Relaxed surfaces of Tm2S3 (Pnma)

Miller indices refer to the conventional cell with roughly a = 10.5 Å, b = 3.8 Å, c = 10.4 Å. A slab's termination, or an adsorbate's site, needn't be the most stable one. Unless it was free, the lattice is the bulk crystal's, which may come from another functional.

A (013) slab (60 S and 40 Tm atoms), relaxed in r2SCAN:
100
Lattice="10.4548 0 0 0 15.3989 0 0 0 26.7416" pbc="T T F"
S 2.493 7.468 7.474
S 2.734 15.167 7.474
S 6.388 1.786 7.946
S 0.329 4.367 7.93
Tm 10.353 7.057 7.922
S 9.294 9.485 7.946
S 4.898 12.066 7.93
Tm 5.329 14.757 7.922
Tm 1.876 2.135 8.017
Tm 3.351 9.835 8.017
S 3.771 4.059 8.39
S 1.457 11.758 8.39
S 7.914 6.019 8.456
S 7.768 13.719 8.456
S 9.981 1.136 8.656
S 5.701 8.835 8.656
Tm 5.194 6.203 8.752
Tm 0.033 13.903 8.752
Tm 8.39 3.344 9
Tm 7.292 11.043 9
Tm 5.084 2.277 10.165
Tm 1.892 4.89 10.227
Tm 0.143 9.976 10.165
Tm 3.335 12.59 10.227
S 0.397 7.212 10.467
S 4.831 14.911 10.467
S 2.386 2.184 10.552
S 6.379 4.555 10.604
S 2.842 9.884 10.552
S 9.303 12.254 10.604
S 3.889 6.712 10.984
S 1.339 14.411 10.984
S 7.587 1.389 11.218
S 9.892 3.998 11.195
S 8.095 9.088 11.218
S 5.79 11.698 11.195
Tm 10.354 1.299 11.317
Tm 5.328 8.998 11.317
Tm 8.392 6.324 11.387
Tm 7.29 14.023 11.387
Tm 3.271 0 12.792
Tm 1.957 7.699 12.792
Tm 5.028 4.996 12.864
Tm 0.2 12.695 12.864
S 4.715 2.308 13.05
S 2.293 4.971 12.952
S 0.513 10.007 13.05
S 2.935 12.671 12.952
S 6.442 7.302 13.108
S 9.24 15.001 13.108
S 1.215 1.822 13.634
S 4.013 9.522 13.634
S 9.942 6.816 13.692
S 5.74 14.515 13.692
S 7.52 4.153 13.79
S 8.162 11.852 13.79
Tm 7.184 1.424 13.95
Tm 10.255 4.128 13.878
Tm 8.498 9.124 13.95
Tm 5.427 11.828 13.878
Tm 0.101 0.126 15.424
Tm 3.164 2.8 15.355
Tm 5.127 7.825 15.424
Tm 2.063 10.499 15.355
S 2.867 0.036 15.523
S 4.664 5.126 15.547
S 2.36 7.735 15.523
S 0.563 12.825 15.547
S 9.116 2.412 15.757
S 6.566 10.112 15.757
S 1.152 4.569 16.137
S 4.076 12.269 16.137
S 7.613 6.94 16.189
S 8.069 14.639 16.189
S 5.624 1.912 16.275
S 10.058 9.611 16.275
Tm 7.119 4.233 16.514
Tm 8.563 11.933 16.514
Tm 10.311 6.847 16.577
Tm 5.371 14.546 16.577
Tm 3.163 5.78 17.741
Tm 2.065 13.479 17.741
Tm 10.422 2.92 17.99
Tm 5.26 10.62 17.99
S 0.474 0.289 18.086
S 4.754 7.988 18.086
S 2.686 3.105 18.286
S 2.541 10.804 18.286
S 8.998 5.065 18.352
S 6.684 12.765 18.352
Tm 7.103 6.989 18.725
Tm 8.579 14.688 18.725
Tm 5.126 2.067 18.82
S 5.556 4.757 18.812
S 1.161 7.338 18.795
Tm 0.102 9.766 18.82
S 10.126 12.457 18.812
S 4.066 15.038 18.795
S 7.721 1.656 19.268
S 7.961 9.355 19.268

A (100) slab (12 S and 8 Tm atoms), relaxed in r2SCAN with the first 6 atoms held:
20
Lattice="3.7937 0 0 0 10.3729 0 0 0 25.2599" pbc="T T F"
S 2.845 0.579 11.255
Tm 2.845 5.147 12.02
S 0.948 3.177 12.382
S 2.845 8.364 12.877
Tm 0.948 10.334 13.24
S 0.948 5.765 14.004
S 2.845 6.965 7.498
Tm 0.948 5.474 8.283
S 0.948 9.98 8.603
S 2.845 3.605 9.076
Tm 2.845 8.625 9.739
Tm 0.948 1.871 9.99
S 0.948 6.573 10.584
S 2.845 1.387 14.676
Tm 2.845 7.058 15.27
Tm 0.948 3.439 15.521
S 0.948 8.791 16.183
S 2.845 4.793 16.657
Tm 2.845 0.288 16.977
S 0.948 1.778 17.762

A (101) slab (24 S and 16 Tm atoms), relaxed in r2SCAN:
40
Lattice="3.7937 0 0 0 14.7275 0 0 0 29.103" pbc="T T F"
S 2.845 2.726 7.609
S 2.845 7.329 7.672
S 2.845 10.65 8.296
Tm 2.845 4.994 8.802
Tm 0.948 12.4 8.816
Tm 0.948 8.553 9.048
S 2.845 14.287 9.159
Tm 0.948 1.7 9.321
S 0.948 6.053 10.294
S 2.845 3.158 10.745
S 2.845 8.631 11.322
S 0.948 11.79 11.261
S 0.948 0.587 12.078
Tm 2.845 5.944 12.341
Tm 2.845 13.352 12.495
Tm 0.948 9.664 12.977
Tm 2.845 2.193 13.234
S 0.948 4.123 13.296
S 0.948 7.082 13.997
S 0.948 12.233 14.195
S 2.845 9.685 14.908
S 2.845 0.108 15.106
S 2.845 3.067 15.807
Tm 0.948 4.997 15.869
Tm 2.845 12.253 16.126
Tm 0.948 8.566 16.608
Tm 0.948 1.246 16.762
S 2.845 6.603 17.025
S 2.845 10.127 17.842
S 0.948 13.287 17.781
S 0.948 4.032 18.358
S 2.845 1.137 18.809
Tm 2.845 5.49 19.782
S 0.948 7.631 19.944
Tm 2.845 13.364 20.055
Tm 0.948 2.196 20.301
Tm 2.845 9.517 20.287
S 0.948 11.267 20.807
S 0.948 14.588 21.431
S 0.948 4.464 21.494

A (112) slab (48 S and 32 Tm atoms), relaxed in r2SCAN:
80
Lattice="11.1218 0 0 -2.5881 12.5884 0 0 0 27.5767" pbc="T T F"
S -0.462 9.123 7.303
S 0.739 5.785 8.102
Tm -1.079 11.241 8.486
S 7.403 12.346 8.493
Tm 1.337 8.214 8.928
Tm 8.363 1.791 9.096
S -0.617 3.12 9.126
S 7.144 4.254 9.129
S 2.247 1.233 9.179
Tm 9.476 5.73 9.341
S 7.404 7.693 9.47
S 4.141 8.652 9.503
Tm 1.802 3.888 9.678
S 1.195 10.831 9.724
Tm 5.206 6.191 9.817
Tm 6.317 10.211 9.752
S 4.298 12.353 9.99
S 8.864 10.665 10.745
Tm 4.388 0.603 10.754
S 4.323 3.435 10.778
S 2.6 6.332 10.792
S -0.455 7.795 10.877
Tm 0.136 0.863 10.972
S 8.751 1.99 11.65
Tm 6.848 3.826 11.874
S 9.166 5.338 11.956
Tm 0.157 10.169 12.025
Tm 8.171 7.964 12.097
S 0.928 3.289 12.166
S 5.869 6.377 12.289
Tm 3.724 8.235 12.449
S 6.017 9.789 12.395
S 2.405 0.292 12.518
Tm 0.666 5.971 12.61
Tm 5.011 12.333 12.614
S 2.748 10.795 12.762
S 5.673 1.656 13.035
S 10.21 0.177 13.523
Tm 3.196 2.732 13.609
S 1.256 8.339 13.702
S -1.78 9.846 13.875
Tm 9.989 2.864 13.968
S 2.976 5.419 14.054
S 7.512 3.94 14.542
S 7.849 7.39 14.815
Tm 5.587 5.852 14.963
Tm -1.19 12.214 14.966
S -0.342 5.305 15.058
Tm 6.873 9.949 15.127
S 4.58 8.396 15.181
S 4.728 11.808 15.287
S 1.135 2.307 15.411
Tm 2.426 10.221 15.48
S 4.019 0.259 15.621
Tm -0.681 8.016 15.552
Tm 6.337 1.771 15.703
S 4.434 3.606 15.927
Tm 1.928 4.734 16.605
S -0.07 10.39 16.7
S 8.862 2.162 16.799
Tm 8.797 4.994 16.823
S 1.733 7.52 16.831
S 7.997 11.853 16.785
S 6.299 5.832 17.587
Tm 4.28 7.974 17.824
Tm 5.391 11.994 17.76
Tm 0.262 1.709 17.899
S 9.402 7.354 17.852
S 6.456 9.533 18.074
S 3.193 10.492 18.106
Tm 1.121 12.455 18.235
S 6.041 1.343 18.447
S -0.183 4.363 18.397
S 2.681 2.477 18.451
Tm 4.822 3.805 18.48
Tm -1.861 9.971 18.648
S 3.194 5.839 19.084
Tm 0.555 6.943 19.091
S -1.263 12.4 19.474
S -0.063 9.061 20.273

A (113) slab (60 S and 40 Tm atoms), relaxed in r2SCAN:
100
Lattice="11.1218 0 0 -3.8822 14.9015 0 0 0 27.5339" pbc="T T F"
S 4.189 4.658 7.407
S 2.572 9.703 7.995
Tm 3.113 7.008 8.22
S 6.08 11.33 8.253
S 3.235 14.669 8.28
Tm 7.628 9.28 8.538
S 0.73 2.79 8.595
S 8.581 6.755 8.605
S 5.466 7.79 8.725
S -1.089 10.28 8.721
Tm 3.616 12.016 8.91
S 8.263 3.322 9.03
Tm -0.731 4.828 9.027
Tm 6.248 5.231 9.094
Tm 9.417 0.833 9.23
Tm -1.182 12.813 9.3
S -3.528 14.134 9.288
Tm 3.201 3.137 9.381
S 3.511 0.467 9.453
S 0.78 7.047 9.667
Tm 1.252 9.655 10.219
S 3.771 5.721 10.374
S 1.226 12.387 10.419
Tm 5.849 0.126 10.728
S 5.531 2.884 10.836
Tm 6.526 11.999 10.79
S 4.562 13.778 10.842
S 7.37 9.376 11.123
S 4.105 10.467 11.12
Tm -1.787 7.476 11.236
Tm 1.482 0.444 11.456
Tm 5.005 7.897 11.455
S -0.748 4.985 11.604
S 7.051 5.982 11.582
S 10.067 1.635 11.719
S -2.116 12.571 11.682
Tm 8.1 3.443 11.76
S 2.188 3.001 12.051
Tm 1.845 5.697 12.09
S -0.5 9.706 12.365
S 2.405 8.293 12.5
S 3.832 0.055 12.895
Tm 0.25 12.227 13.043
S 7.024 1.452 13.177
Tm 5.129 14.497 13.279
Tm 4.506 2.651 13.528
S 4.175 5.38 13.569
S 6.124 11.924 13.553
S 2.814 12.958 13.614
Tm 8.15 10.057 13.702
Tm 3.741 10.425 13.832
S 9.078 7.524 13.92
S 0.477 0.202 13.965
Tm 0.145 2.931 14.006
S 5.767 8.559 13.981
Tm 6.762 5.986 14.255
S 8.75 4.13 14.357
Tm 0.52 8.256 14.491
S 0.819 5.526 14.639
S -1.635 12.189 15.034
S 1.269 10.777 15.169
Tm -1.076 14.785 15.444
S 2.464 2.58 15.483
Tm 7.673 2.138 15.773
S 5.707 3.946 15.815
S 5.399 0.597 15.93
S 2.885 7.912 15.852
S 4.84 14.5 15.952
Tm 3.17 5.137 16.078
Tm 6.887 12.586 16.079
Tm 2.557 13.006 16.298
S 7.786 10.016 16.413
S 4.521 11.106 16.411
S 10.243 2.697 16.698
S 7.329 6.705 16.692
Tm 5.365 8.484 16.744
Tm -1.198 5.455 16.806
S -0.456 8.096 17.115
S -3.002 14.762 17.16
Tm -0.483 10.828 17.315
S -0.011 13.435 17.867
S 1.141 5.114 18.081
Tm 1.45 2.444 18.153
S 4.298 6.348 18.246
Tm 1.952 7.67 18.234
Tm 6.357 4.748 18.304
Tm 9.525 0.35 18.44
Tm 5.383 0.753 18.507
S 7.51 2.26 18.504
Tm 8.275 8.467 18.624
S 1.858 10.203 18.813
S 6.425 12.692 18.808
S 3.921 2.791 18.939
S 3.31 13.727 18.929
Tm 4.263 11.202 18.996
S 8.656 5.814 19.254
S 5.811 9.153 19.281
Tm -2.343 13.475 19.314
S -1.803 10.78 19.539
S 0.462 0.923 20.127

A (010) slab (36 S and 24 Tm atoms), relaxed in r2SCAN:
60
Lattice="10.3729 0 0 0 10.4548 0 0 0 24.7843" pbc="T T F"
S 3.294 2.574 6.595
S 1.892 7.801 6.595
Tm 3.28 0.143 7.619
S 8.986 0.437 7.626
Tm 1.907 5.37 7.619
S 6.574 5.664 7.626
S 10.201 3.909 7.736
S 5.358 9.136 7.736
Tm 5.313 3.427 7.949
Tm 10.246 8.654 7.949
Tm 7.028 0.03 9.339
Tm 8.532 5.258 9.339
Tm 10.144 1.964 9.522
S 3.786 4.91 9.464
Tm 5.415 7.192 9.522
S 1.4 10.138 9.464
S 4.59 1.359 9.591
S 7.307 2.786 9.592
S 0.597 6.586 9.591
S 8.253 8.014 9.592
S 1.976 2.385 11.35
S 9.764 3.999 11.45
Tm 1.891 5.114 11.444
S 3.21 7.612 11.35
S 5.796 9.227 11.45
Tm 3.296 10.342 11.444
S 9.012 0.437 11.473
S 6.547 5.665 11.473
Tm 5.265 3.229 11.569
Tm 10.295 8.457 11.569
Tm 0.078 1.998 13.215
Tm 5.108 7.225 13.215
Tm 7.077 0.113 13.34
S 4.577 1.228 13.334
S 3.826 4.79 13.312
Tm 8.482 5.341 13.34
S 0.609 6.455 13.334
S 1.361 10.018 13.312
S 7.162 2.843 13.434
S 8.397 8.07 13.434
S 2.12 2.441 15.192
S 9.776 3.869 15.193
S 3.066 7.668 15.192
S 5.783 9.096 15.193
S 8.973 0.317 15.32
Tm 4.958 3.263 15.262
S 6.587 5.545 15.32
Tm 0.228 8.491 15.262
Tm 1.841 5.197 15.445
Tm 3.345 10.425 15.445
Tm 0.127 1.8 16.835
Tm 5.06 7.028 16.835
S 5.015 1.319 17.049
S 0.172 6.546 17.049
S 3.799 4.791 17.158
Tm 8.466 5.084 17.165
S 1.387 10.018 17.158
Tm 7.093 10.312 17.165
S 8.48 2.653 18.19
S 7.079 7.881 18.19

A (111) slab (48 S and 32 Tm atoms), relaxed in r2SCAN:
80
Lattice="11.0448 0 0 1.3031 11.0452 0 0 0 28.4357" pbc="T T F"
S 1.639 0.743 7.513
S 3.079 3.529 7.61
S 4.388 7.744 7.861
Tm 2.468 9.384 7.923
S 6.078 1.075 8.104
S 9.335 2.172 8.09
S 11.113 8.527 8.496
Tm 0.716 2.994 8.654
Tm 3.902 5.441 9.028
Tm 9.679 10.933 9.035
Tm 3.736 1.312 9.144
Tm 7.144 3.186 9.323
S 6.718 5.838 9.254
Tm 9.341 6.648 9.608
S 8.041 8.952 9.739
S 1.162 5.488 9.826
Tm 5.549 8.329 10.306
S 3.228 9.739 10.316
S 4.602 3.359 10.66
S 9.134 4.223 10.784
S 1.365 2.059 11.028
Tm 1.337 8.034 11.018
S 7.519 1.304 11.179
S 11.155 10.486 11.344
S 3.68 6.6 11.471
S 5.805 10.925 11.478
S 9.973 7.323 12.052
Tm 9.924 2.061 12.177
Tm 2.468 4.222 12.288
Tm 8.643 9.806 12.271
Tm 3.376 10.972 12.723
Tm 5.644 2.178 12.82
S 6.79 7.817 12.907
Tm 8.212 5.385 13.007
S 11.055 4.286 13.498
S 2.021 8.586 13.578
S 5.68 4.744 13.694
S 3.17 2.133 13.981
S 8.058 2.869 14.009
Tm 4.366 7.171 13.967
S 6.213 0.131 14.427
S 11.101 0.867 14.454
Tm 11.208 6.874 14.468
S 9.895 9.302 14.742
S 2.508 5.459 14.857
S 4.519 9.76 14.938
Tm 7.363 8.66 15.429
S 8.784 6.229 15.528
Tm 8.627 0.822 15.616
Tm 1.153 3.073 15.713
Tm 2.061 9.824 16.148
Tm 6.931 4.239 16.164
Tm 4.347 0.939 16.259
S 5.602 6.722 16.384
S 9.769 3.12 16.957
S 11.894 7.445 16.964
S 4.42 3.559 17.092
S 6.752 1.696 17.257
S 1.862 0.941 17.408
Tm 3.192 6.011 17.418
S 6.44 9.822 17.652
S 10.972 10.686 17.775
S 1.301 4.306 18.119
Tm 10.026 5.716 18.129
S 3.367 8.557 18.609
S 7.534 5.093 18.696
Tm 6.234 7.398 18.828
Tm 8.43 10.859 19.113
S 8.857 8.207 19.182
Tm 10.535 1.688 19.292
Tm 5.896 3.112 19.401
Tm 11.672 8.605 19.408
Tm 2.511 0.007 19.782
S 4.462 5.518 19.94
S 4.937 0.828 20.346
S 8.193 1.925 20.332
Tm 2.061 4.661 20.513
S 11.186 6.301 20.575
S 1.451 10.517 20.825
S 1.587 2.257 20.923

A (211) slab (48 S and 32 Tm atoms), relaxed in r2SCAN:
80
Lattice="11.0448 0 0 2.6061 12.6522 0 0 0 27.3286" pbc="T T F"
S 8.526 12.393 7.711
S 9.327 0.44 7.795
S 2.706 1.473 7.926
S 8.18 5.082 8.134
Tm 10.597 10.868 8.208
S 9.212 8.704 8.336
Tm 7.092 7.285 8.869
S 4.896 9.116 8.924
Tm 6.319 11.819 9.003
Tm 0.405 1.281 9.067
S 4.676 5.633 9.288
Tm 7.262 1.271 9.427
Tm 2.806 7.587 9.494
Tm 3.75 3.188 9.733
S 11.421 6.418 9.974
S 12.442 9.763 9.985
Tm 9.313 4.593 10.308
S 1.291 3.235 10.588
S 10.135 11.596 10.691
S 4.006 12.19 10.742
S 4.59 0.939 10.773
S 9.445 1.804 10.848
Tm 10.027 8.689 10.927
S 7.216 10.155 10.864
S 6.823 3.442 11.019
S 8.028 6.755 11.294
Tm 4.831 9.757 11.804
Tm 12.554 11.984 11.827
Tm 5.604 5.699 11.978
S 3.379 7.326 11.972
Tm 1.381 5.476 12.244
S 3.665 3.883 12.438
Tm 2.504 1.374 12.603
Tm 8.272 11.92 12.589
S 10.028 4.503 13.094
S 11.239 7.715 13.203
Tm 8.122 2.468 13.257
S 11.077 1.204 13.637
S 8.813 9.497 13.593
S 2.67 10.283 13.623
S 5.8 8.047 13.692
S 5.769 11.621 13.705
S 10.67 12.407 13.735
S 5.638 1.536 14.125
Tm 8.756 6.783 14.072
S 6.849 4.748 14.234
Tm 3.329 7.878 14.726
Tm 11.211 9.983 14.74
S 2.168 5.368 14.891
Tm 4.452 3.776 15.085
S 2.454 1.926 15.357
Tm 11.273 3.553 15.351
Tm 6.929 9.919 15.502
Tm 3.608 12.146 15.525
S 8.849 2.496 16.034
S 10.054 5.809 16.309
Tm 6.85 0.562 16.402
S 7.433 7.448 16.48
S 12.267 11.749 16.464
S 12.288 8.313 16.555
S 4.433 9.714 16.586
S 9.348 10.308 16.638
S 4.541 6.016 16.741
Tm 7.565 4.658 17.02
S 7.041 12.141 17.343
S 5.456 2.833 17.354
Tm 2.082 6.064 17.596
Tm 3.027 1.664 17.835
Tm 9.615 7.98 17.902
S 1.157 3.619 18.04
Tm 5.428 7.97 18.261
Tm 2.119 10.084 18.326
S 0.936 0.135 18.404
Tm 9.785 1.966 18.46
S 7.665 0.547 18.993
Tm 8.887 11.035 19.12
S 8.697 4.169 19.195
S 3.127 7.778 19.402
S 7.55 8.811 19.533
S 10.957 9.511 19.617
